Relaxed structures from a DFT study of an O vacancy near the interface of SiO2 on Si3N4

They can include metastable forms and reference structures, such as a clean host or a free molecule. Learned potentials proposed many of the starting structures, and made any amorphous part.

A periodic cell (H22N162O149Si194, charge +1, net moment 1 μB), relaxed in HSE06:
527
Lattice="11.3 11.3 0 -11.3 11.3 0 0.0291 0.0511 25.4063" pbc="T T T"
O -5.006 10.142 0.133
O 6.296 10.152 0.149
Si -4.44 8.623 0.248
Si 6.859 8.632 0.251
Si -8.092 9.732 0.299
Si 3.211 9.736 0.32
O -0.811 10.591 0.345
O 10.491 10.594 0.339
O -2.339 5.939 0.404
N 1.783 6.476 0.351
N -0.586 7.874 0.446
O -2.304 17.21 0.364
N 1.786 17.772 0.35
N -0.588 19.173 0.439
Si -1.672 2.25 0.7
Si -1.668 13.557 0.71
O 4.991 5.924 0.799
N -7.113 8.375 0.808
N 4.186 8.373 0.823
O 4.965 17.235 0.825
O -0.209 2.932 0.923
N 1.672 9.273 0.887
N 1.671 20.567 0.874
O -0.22 14.253 0.968
Si 1.164 2.019 1.076
N -7.527 11.148 1.078
N 3.774 11.15 1.103
Si 1.146 13.325 1.082
Si -5.175 16.102 1.086
Si 6.096 16.114 1.123
N -2.996 3.103 1.305
Si 3.478 3.84 1.337
Si -5.795 10.913 1.276
Si 5.506 10.919 1.295
N -3.006 14.399 1.298
Si 3.468 15.134 1.345
Si -1.299 6.631 1.427
Si -1.297 17.919 1.41
N -5.033 12.339 1.616
N 6.262 12.347 1.634
O 2.554 2.556 1.713
O 2.55 13.843 1.697
N -6.212 14.819 1.728
N -4.68 7.967 1.834
N 6.621 7.967 1.834
N -2.037 12.18 1.847
N 9.26 12.178 1.846
N 5.074 14.823 1.758
Si -0.684 11.132 1.902
Si 10.615 11.134 1.897
N -0.106 5.514 2.009
Si 1.516 6.141 1.973
N -0.103 16.813 2.005
Si 1.516 17.438 1.973
Si -3.529 12.9 2.081
Si 7.772 12.906 2.087
N 0.677 0.884 2.227
N 0.675 12.183 2.233
N 2.71 4.975 2.34
Si -6.275 8.421 2.372
Si 5.029 8.423 2.381
N 2.702 16.268 2.35
N -4.191 16.585 2.433
N -4.202 5.291 2.454
Si 1.301 9.2 2.583
Si 1.299 20.495 2.57
Si -5.784 13.458 2.717
Si 5.515 13.461 2.741
Si -3.269 3.902 2.81
N -6.103 10.061 2.794
N 5.205 10.061 2.81
Si -3.27 15.195 2.808
N -2.153 7.125 2.911
N -0.319 9.776 2.87
Si -7.55 11.023 2.869
Si 3.756 11.023 2.897
N -2.154 18.41 2.898
H -1.031 20.355 2.942
N -0.321 21.073 2.858
Si -3.908 6.933 2.962
H -1.029 9.058 2.958
Si -3.907 18.226 2.951
N 1.469 7.549 3.082
N 1.471 18.847 3.081
N -4.231 13.847 3.416
N 7.073 13.855 3.422
Si -0.324 4.623 3.462
H 3.625 6.886 3.472
N -8.92 10.187 3.501
N 2.383 10.185 3.522
Si -0.323 15.916 3.454
H 3.62 18.188 3.468
N -7 12.567 3.614
N 0.869 3.429 3.746
N -1.812 3.852 3.743
N -6.902 7.489 3.688
N 4.401 7.492 3.692
N 4.306 12.567 3.652
N -1.81 15.145 3.737
Si 0.706 1.698 3.829
Si 2.374 4.241 3.845
Si 0.707 12.994 3.841
N 0.871 14.724 3.751
Si 2.372 15.54 3.86
H -1.57 1.896 4.094
H -1.578 13.148 4.105
N -0.842 1.29 4.438
Si -1.646 6.72 4.536
N -0.831 12.577 4.463
Si -1.647 18.013 4.529
N -0.139 6 4.647
N -4.481 7.391 4.586
N 6.827 7.375 4.578
N -0.142 17.295 4.643
N 2.414 5.668 4.727
Si 1.344 6.921 4.724
N 2.409 16.966 4.743
Si 1.338 18.218 4.724
N -9.342 12.441 4.9
N 1.957 12.44 4.917
N 3.428 3.522 4.988
N 3.421 14.824 5.007
N -2.873 5.56 5.1
Si -9.409 10.716 5.084
Si 1.897 10.715 5.108
Si -7.775 13.157 5.08
Si 3.519 13.161 5.119
N -2.859 16.846 5.118
Si -6.063 7.203 5.155
Si 5.246 7.204 5.153
H -3.862 13.744 5.198
H 7.415 13.768 5.189
Si -2.28 4.03 5.455
Si -2.259 15.313 5.455
N 0.336 10.399 5.69
N 0.32 21.712 5.653
Si -1.002 11.597 5.789
Si 10.271 11.604 5.755
N -2.038 19.076 5.839
Si 3.316 4.989 5.946
Si -3.518 6.848 5.919
N -2.032 7.767 5.856
Si -3.513 18.142 5.916
N 4.876 5.661 6.01
N -3.212 13.991 5.954
N 8.053 14.019 5.954
Si 3.302 16.286 5.969
N 4.862 16.964 6.022
N 1.865 7.7 6.211
N -8.229 10.133 6.224
N 3.08 10.143 6.245
N 1.853 18.994 6.217
N -2.361 10.664 6.273
N 8.91 10.681 6.259
H -0.474 5.03 6.36
H -5.725 10.637 6.396
H 5.556 10.675 6.435
H -0.446 16.296 6.369
N 5.07 8.272 6.548
N -6.242 8.267 6.553
N -7.088 12.807 6.634
N -1.146 4.333 6.656
N 4.169 12.836 6.703
N -1.116 15.592 6.655
Si -7.949 8.517 6.793
Si 3.363 8.523 6.79
Si -1.994 9.069 6.901
Si -6.998 11.108 6.93
Si -2.015 20.385 6.876
Si 4.282 11.133 6.981
N -0.583 0.851 7.292
N -0.556 12.139 7.33
N 2.295 5.181 7.357
N -4.299 6.544 7.392
Si 0.363 10.624 7.396
N 2.28 16.467 7.388
Si -5.497 16.566 7.417
Si 5.786 16.57 7.432
N -4.293 17.853 7.393
Si 0.345 21.942 7.354
Si -3.808 13.777 7.541
Si 7.459 13.797 7.539
N -5.214 14.838 7.622
Si 1.844 6.796 7.736
N -3.603 9.151 7.732
N 7.696 9.164 7.733
Si -3.308 10.883 7.731
Si 7.976 10.898 7.736
N 6.054 14.844 7.655
Si 1.831 18.092 7.742
Si -4.97 8.124 7.833
Si 6.333 8.135 7.838
N -4.489 12.155 7.891
N 6.796 12.176 7.92
N -0.547 20.59 7.932
N -0.532 9.267 7.969
Si -6.594 13.824 8.015
N -9.675 11.518 8.106
Si 4.671 13.85 8.102
N 0.59 3.169 8.233
Si -1.046 3.807 8.235
N 1.644 11.492 8.155
Si -1.037 15.086 8.246
N 3.18 7.694 8.322
N 0.595 14.449 8.29
N 3.164 18.994 8.33
Si 0.529 1.508 8.357
Si 0.55 12.783 8.419
N -2.377 2.731 8.486
N -2.361 14.004 8.514
Si 1.973 4.059 8.586
N -7.077 10.829 8.665
N 4.225 10.843 8.71
Si 1.958 15.366 8.651
N 4.914 5.534 8.837
N -8.025 14.36 8.777
N 3.269 14.395 8.911
N 4.897 16.837 8.852
N 0.583 18.263 8.94
N 0.61 6.936 8.952
N -2.406 11.153 9.165
N 8.884 11.17 9.173
Si -5.617 11.644 9.2
Si 5.667 11.68 9.24
Si 0.251 8.585 9.317
Si 0.235 19.916 9.275
Si 4.319 7.016 9.422
N -5.666 8.123 9.444
Si -8.7 10.973 9.378
Si 2.608 10.956 9.444
Si 4.298 18.312 9.437
N 5.636 8.146 9.455
Si 9.399 12.775 9.546
N -1.05 4.836 9.604
Si -1.863 12.739 9.574
N -6.192 13.139 9.641
N -1.076 16.161 9.585
H -6.004 16.281 9.594
H 5.265 16.273 9.608
N 5.098 13.165 9.726
N 1.689 20.87 9.84
N -0.218 1.3 9.924
N 1.701 9.534 9.881
N -0.185 12.54 9.978
N 1.743 4.799 10.141
H -1.921 4.887 10.109
H -1.938 16.156 10.108
Si 0.283 5.716 10.202
N 1.697 16.14 10.184
Si 0.24 17.054 10.195
N -4.804 10.63 10.269
N 6.479 10.656 10.295
Si -7.721 13.588 10.299
Si 3.572 13.605 10.44
N -8.888 12.315 10.614
Si -3.212 11.151 10.659
Si 8.062 11.192 10.662
N 2.434 12.282 10.684
Si -5.354 9.099 10.807
Si 5.889 9.141 10.829
N -0.371 8.629 10.919
N 8.435 12.897 10.947
N -0.406 20.029 10.869
N 3.893 6.492 11.018
N -2.814 12.839 10.989
N 3.841 17.802 11.037
H -2.495 18.362 10.965
H -2.46 6.966 11.097
Si 0.671 0.927 11.29
Si 2.977 5.016 11.305
Si 0.701 12.133 11.371
Si 2.9 16.341 11.382
Si 1.153 20.563 11.428
Si 1.195 9.177 11.479
N -7.548 14.768 11.565
N 3.653 14.797 11.749
Si -1.347 18.873 11.725
Si -1.284 7.478 11.807
N -0.13 17.613 11.815
N -0.078 6.199 11.858
O -4.153 8.698 11.865
O 7.082 8.76 11.902
N -6.733 9.125 11.879
N 4.5 9.162 11.908
N -2.482 10.691 12.177
N -10.378 10.754 12.223
N 8.726 10.8 12.229
Si 3.792 7.629 12.307
Si -7.528 7.652 12.306
N 0.98 10.644 12.282
N 2.068 7.974 12.407
N 2.054 19.428 12.418
N -0.513 1.702 12.54
Si -2.104 12.399 12.46
Si 9.061 12.517 12.461
N -0.431 12.872 12.594
O 2.295 5.347 12.761
O 2.204 16.805 12.805
Si 1.216 6.555 12.941
O -5.698 16.037 12.908
Si 1.131 18.02 12.914
Si -3.721 9.855 12.969
Si 7.471 9.943 12.991
N -5.06 10.987 12.978
N 6.113 11.063 13.027
Si -6.609 14.695 13.013
O 5.597 16.042 13.045
Si -6.532 10.189 13.24
O -5.584 13.505 13.245
Si 4.638 10.233 13.305
Si 4.514 14.835 13.296
N -1.748 19.497 13.265
N -1.663 8.086 13.374
O -7.89 11.071 13.356
O 3.283 11.095 13.527
H -1.192 20.32 13.466
H -1.05 8.855 13.623
Si -9.455 10.842 13.615
O 8.035 12.998 13.646
O 5.391 13.528 13.597
N 4.658 7.04 13.75
O -3.081 12.823 13.697
N -6.693 7.081 13.779
Si 1.723 10.712 13.807
O -3.879 6.754 13.863
Si -4.632 12.384 13.861
Si 6.516 12.451 13.946
Si -5.305 17.244 13.916
O -3.854 18.026 13.904
Si 0.091 2.088 14.035
Si -5.332 6.006 13.977
O -9.76 12.425 14.103
Si 0.163 13.161 14.15
O 1.225 14.366 14.218
O -7.632 14.418 14.307
O 0.696 18.431 14.433
O 0.896 6.816 14.524
Si -2.898 19.23 14.504
O 1.056 3.309 14.559
Si -2.89 7.872 14.554
N 7.588 9.441 14.638
O 0.962 11.838 14.642
N -3.663 9.413 14.65
O 1.515 9.382 14.673
O 3.609 15.033 14.665
O 1.341 21.1 14.724
Si 2.391 2.421 14.925
N 4.878 9.538 14.884
N -6.389 9.584 14.854
O -0.946 1.731 15.174
Si 4.54 7.917 15.239
Si -6.895 8.013 15.219
O -0.996 13.454 15.214
O -5.154 16.426 15.316
O -4.876 11.853 15.388
Si 1.365 19.583 15.373
O -5.141 5.35 15.45
Si 1.555 7.983 15.466
O 6.439 11.83 15.457
Si 2.254 14.582 15.463
Si -4.957 10.213 15.596
Si 6.311 10.189 15.614
O 2.881 19.2 15.658
O 3.081 7.628 15.849
O -2.164 19.042 15.927
O -2.292 7.593 16.022
O 5.67 7.389 16.303
O -8.774 12.921 16.305
O 2.41 13.172 16.3
O -6.033 7.48 16.477
O 1.55 15.681 16.473
Si -4.956 17.253 16.695
Si -0.874 1.95 16.786
Si -1.037 13.291 16.812
O -0.761 17.106 16.846
O 0.702 19.663 16.829
Si -5.271 6.11 16.864
O 0.813 8.189 16.878
O -0.148 3.322 17.148
O -1.578 5.434 17.207
O 6.182 9.946 17.218
O -5.102 10.014 17.209
O -2.536 12.886 17.182
O 8.913 13.122 17.238
Si -1.985 18.086 17.219
O 0.148 0.83 17.329
O 0.079 12.242 17.299
O -3.451 17.37 17.28
Si -2.366 6.813 17.438
Si 1.682 12.16 17.398
Si 0.236 15.972 17.422
Si -0.094 4.886 17.546
O 1.955 10.534 17.469
Si -9.556 12.072 17.519
O -0.685 14.667 17.54
O -9.258 10.481 17.645
O -3.927 6.488 17.671
O -5.805 16.449 17.764
O 5.222 16.388 17.767
Si 1.199 9.219 18.092
Si 1.186 20.485 18.153
O -6.597 14.115 18.384
O 4.636 14.056 18.413
O 7.205 14.593 18.547
Si -5.434 10.79 18.606
Si 5.894 10.787 18.58
O 6.936 11.995 18.568
Si -3.308 13.115 18.573
Si 7.991 13.179 18.553
O -4.008 14.576 18.629
O -1.661 18.815 18.645
O -1.723 7.563 18.72
O -0.221 9.684 18.718
O 4.434 11.457 18.739
O -4.447 12.028 18.707
Si 5.715 15.207 18.742
O -6.888 11.492 18.76
O 2.254 12.782 18.781
O -9.007 12.878 18.792
Si -5.483 15.234 18.763
O -0.205 20.979 18.811
O 0.608 16.388 18.922
O 0.141 5.023 19.119
O 2.062 8.374 19.196
Si 3.816 12.889 19.168
Si -7.428 12.969 19.162
O 2.033 19.544 19.173
Si -1.338 8.892 19.579
Si -1.344 20.119 19.579
O -2.254 12.805 19.745
O 8.555 9.574 19.793
O -2.734 9.653 19.812
O 8.997 12.898 19.775
O -5.255 9.846 19.915
O 6.058 9.873 19.91
O 3.808 6.572 20.223
O -5.581 15.94 20.201
O 5.733 15.914 20.184
O 3.82 17.824 20.252
Si 2.474 7.47 20.496
Si 0.736 16.222 20.523
Si 2.477 18.706 20.51
Si 0.637 4.973 20.641
O 1.789 3.835 20.726
O 3.917 13.347 20.711
O -7.364 13.462 20.69
O 1.844 15.063 20.733
O 1.284 6.44 20.942
Si 7.362 9.848 20.868
Si -3.947 9.853 20.881
O 1.304 17.68 20.991
Si 4.81 5.628 21.1
O -0.691 8.778 21.069
Si 4.832 16.879 21.115
O -0.735 20.009 21.09
Si -2.36 12.292 21.277
Si 8.942 12.301 21.282
O -0.657 15.801 21.287
Si 3.092 3.269 21.512
O -0.675 4.567 21.527
O -3.67 11.334 21.531
O 7.641 11.333 21.502
Si 3.129 14.495 21.534
O 10.21 11.346 21.585
O -1.087 11.374 21.647
O 2.844 8.469 21.724
O 2.835 19.75 21.704
O 3.947 4.566 21.973
O -5.513 6.505 22.001
O 5.765 6.547 21.993
O -4.048 8.69 22.005
O 7.242 8.715 22.014
O 3.999 15.789 21.982
O -2.37 13.705 22.069
O 8.943 13.675 22.138
Si -0.491 21.249 22.144
Si -0.47 9.978 22.168
O 1.105 10.287 22.398
O 1.089 21.555 22.359
Si -1.275 14.838 22.477
Si -1.292 3.51 22.613
O 2.641 13.728 22.84
O -8.68 13.752 22.794
Si -4.493 7.38 22.887
Si 6.791 7.407 22.886
Si 2.172 9.22 22.98
O -0.034 13.972 23.02
Si 2.16 20.501 22.959
O -0.044 2.633 23.115
O -3.222 6.45 23.297
O -3.23 17.787 23.278
O -1.18 9.465 23.518
O -1.192 20.781 23.514
Si 1.407 2.922 23.719
Si 1.39 14.224 23.7
O -1.977 15.639 23.696
O -2.019 4.271 23.838
O 1.447 4.603 23.763
O 1.261 8.157 23.804
O 1.447 15.902 23.762
O 1.254 19.443 23.793
O 3.664 6.546 24.022
O 3.668 17.833 24.017
O -8.103 9.821 24.051
O 3.212 9.831 24.074
N -5.193 7.772 24.402
N 6.1 7.792 24.403
Si -2.98 16.669 24.439
Si -3.008 5.361 24.495
Si 2.53 5.502 24.594
Si 2.53 16.794 24.594
H -1.753 13.122 24.745
H 9.511 13.086 24.751
O 1.565 1.87 24.939
O 1.484 13.176 24.931
O -4.386 16.068 25.023
O -4.423 4.775 25.061
Si -6.607 7.162 25.144
Si 4.695 7.169 25.147
Si -1.351 9.273 25.107
Si -1.352 20.577 25.104
O 3.345 4.235 25.195
O 3.345 15.532 25.203
Si 1.067 7.998 25.394
O -2.868 8.887 25.365
O 8.432 8.889 25.369
Si 1.065 19.29 25.385
